Relaxed surfaces of Pd2STeSe2K4 (Pmm2)

Miller indices refer to the conventional cell with roughly a = 3.8 Å, b = 9.7 Å, c = 7.3 Å. A slab's termination, or an adsorbate's site, needn't be the most stable one. Unless it was free, the lattice is the bulk crystal's, which may come from another functional.

A (011) slab (12 K, 6 Pd, 3 S, 6 Se and 3 Te atoms), relaxed in r2SCAN+rVV10 with the first 10 atoms held:
30
Lattice="3.7655 0 0 0 12.1925 0 0 0 31.1098" pbc="T T F"
K 1.883 2.454 13.676
K 0 8.634 13.87
S 1.883 11.244 14.129
Se 0 5.23 14.235
Pd 0 12.174 15.335
Pd 1.883 6.229 15.53
Te 1.883 1.086 16.767
Se 0 7.233 16.833
K 1.883 9.941 17.303
K 0 4.011 17.434
K 1.883 10.166 7.889
K 0 4.177 7.988
Se 0 0.711 8.297
S 1.883 6.672 8.279
Pd 0 7.602 9.475
Pd 1.883 1.666 9.624
Se 0 2.681 10.929
Te 1.883 8.727 10.9
K 1.883 5.384 11.393
K 0 11.661 11.516
K 1.883 6.953 19.573
K 0 0.995 19.707
S 1.883 3.667 20.096
Se 0 9.797 20.083
Pd 0 4.584 21.342
Pd 1.883 10.802 21.386
Se 0 11.745 22.729
Te 1.883 5.576 22.864
K 1.883 2.165 22.973
K 0 8.528 23.064

A (010) slab (16 K, 8 Pd, 4 S, 8 Se and 4 Te atoms), relaxed in r2SCAN+rVV10:
40
Lattice="3.7655 0 0 0 14.8883 0 0 0 34.8722" pbc="T T F"
Te 1.883 9.248 7.546
Pd 0 7.522 7.981
S 1.883 6.048 8.229
K 0 4.309 9.651
K 0 10.995 9.731
K 1.883 7.671 10.811
K 1.883 0.258 10.917
Se 0 13.031 12.402
Se 0 2.292 12.478
Pd 1.883 3.937 12.583
Pd 1.883 11.378 12.57
Se 0 5.581 12.69
Se 0 9.734 12.747
K 1.883 0.135 14.453
K 1.883 7.575 14.526
K 0 4.091 15.544
K 0 11.541 15.497
Te 1.883 1.783 17.401
S 1.883 13.33 17.37
Pd 0 14.857 17.381
S 1.883 5.885 17.503
Pd 0 7.413 17.491
Te 1.883 9.227 17.471
K 0 11.535 19.328
K 0 4.097 19.375
K 1.883 0.131 20.346
K 1.883 7.579 20.419
Se 0 2.29 22.125
Se 0 13.025 22.182
Pd 1.883 3.934 22.302
Pd 1.883 11.381 22.289
Se 0 9.737 22.394
Se 0 5.586 22.47
K 1.883 7.702 23.955
K 1.883 0.226 24.062
K 0 3.551 25.141
K 0 11.753 25.222
S 1.883 13.492 26.643
Pd 0 0.078 26.891
Te 1.883 1.804 27.326

A (011) slab (24 K, 12 Pd, 6 S, 12 Se and 6 Te atoms), relaxed in r2SCAN+rVV10 with the first 28 atoms held:
60
Lattice="7.531 0 0 0 12.1925 0 0 0 33.2467" pbc="T T F"
Te 1.883 1.086 13.009
Te 5.648 1.086 13.009
Se 0 7.233 13.075
Se 3.766 7.233 13.075
K 1.883 9.941 13.544
K 5.648 9.941 13.544
K 0 4.011 13.676
K 3.766 4.011 13.676
K 1.883 6.999 15.813
K 5.648 6.999 15.813
K 0 0.987 16.007
K 3.766 0.987 16.007
S 1.883 3.597 16.266
S 5.648 3.597 16.266
Se 0 9.775 16.372
Se 3.766 9.775 16.372
Pd 0 4.527 17.472
Pd 3.766 4.527 17.472
Pd 1.883 10.774 17.667
Pd 5.648 10.774 17.667
Te 1.883 5.631 18.904
Te 5.648 5.631 18.904
Se 0 11.778 18.97
Se 3.766 11.778 18.97
K 1.883 2.293 19.44
K 5.648 2.293 19.44
K 0 8.556 19.571
K 3.766 8.556 19.571
K 0 11.802 8.01
K 1.921 2.754 10.133
K 5.61 2.754 10.133
K 3.766 8.755 10.16
K 0 8.66 10.25
S 1.876 11.292 10.254
S 5.655 11.292 10.254
Se 0 5.345 10.379
Se 3.766 5.39 10.36
Pd 0 0.026 11.499
Pd 3.766 0.023 11.496
Pd 1.886 6.263 11.736
Pd 5.645 6.263 11.736
K 0 5.542 21.866
K 3.766 5.521 21.882
K 1.848 11.555 21.859
K 5.683 11.555 21.859
Se 0 2.193 22.133
Se 3.766 2.117 22.174
S 1.877 8.167 22.154
S 5.654 8.167 22.154
Pd 0 9.041 23.434
Pd 3.766 9.029 23.43
Pd 1.879 3.128 23.463
Pd 5.652 3.128 23.463
Se 0 4.037 24.779
Se 3.766 4.062 24.816
Te 1.889 10.021 24.95
Te 5.642 10.021 24.95
K 1.876 6.633 25.132
K 5.655 6.633 25.132
K 3.766 0.878 25.342

A (012) slab (12 K, 6 Pd, 3 S, 6 Se and 3 Te atoms), relaxed in r2SCAN+rVV10 with the first 12 atoms held:
30
Lattice="3.7655 0 0 0 20.6973 0 0 0 27.2265" pbc="T T F"
K 0 17.711 11.873
K 1.883 6.297 12.063
Te 1.883 9.65 12.501
Pd 1.883 14.932 12.779
S 1.883 20.139 12.865
K 1.883 2.831 13.399
K 0 12.263 13.973
Se 0 15.523 14.314
Pd 0 20.687 14.286
Se 0 5.333 14.726
K 0 8.701 15.346
K 1.883 17.985 15.536
Se 0 2.838 7.944
K 0 6.12 8.443
S 1.883 8.491 9.383
Pd 1.883 3.381 9.476
K 1.883 11.751 9.944
K 0 0.835 10.443
Pd 0 9.007 10.806
Se 0 3.933 11.029
Se 0 14.407 11.233
Te 1.883 0.552 16.029
Pd 1.883 5.93 16.267
S 1.883 11.068 16.306
K 1.883 14.115 16.748
K 0 3.336 17.233
Se 0 6.461 17.825
Pd 0 11.612 17.779
K 1.883 8.925 18.802
Te 1.883 12.248 19.491

A (001) slab (8 K, 4 Pd, 2 S, 4 Se and 2 Te atoms), relaxed in r2SCAN+rVV10 with the first 8 atoms held:
20
Lattice="3.7655 0 0 0 9.6561 0 0 0 29.9243" pbc="T T F"
Pd 0 0 12.891
K 1.883 2.971 13.086
K 1.883 6.685 13.086
Te 1.883 0 14.7
Se 0 4.828 15.224
Pd 1.883 4.828 16.86
K 0 1.909 17.014
K 0 7.747 17.014
Se 0 4.828 8.026
K 0 2.047 9.638
K 0 7.609 9.638
Pd 1.883 4.828 9.654
S 1.883 0 11.33
Se 0 4.828 11.303
Se 0 4.828 18.543
S 1.883 0 18.75
Pd 0 0 20.325
K 1.883 2.754 20.3
K 1.883 6.902 20.3
Te 1.883 0 22.156
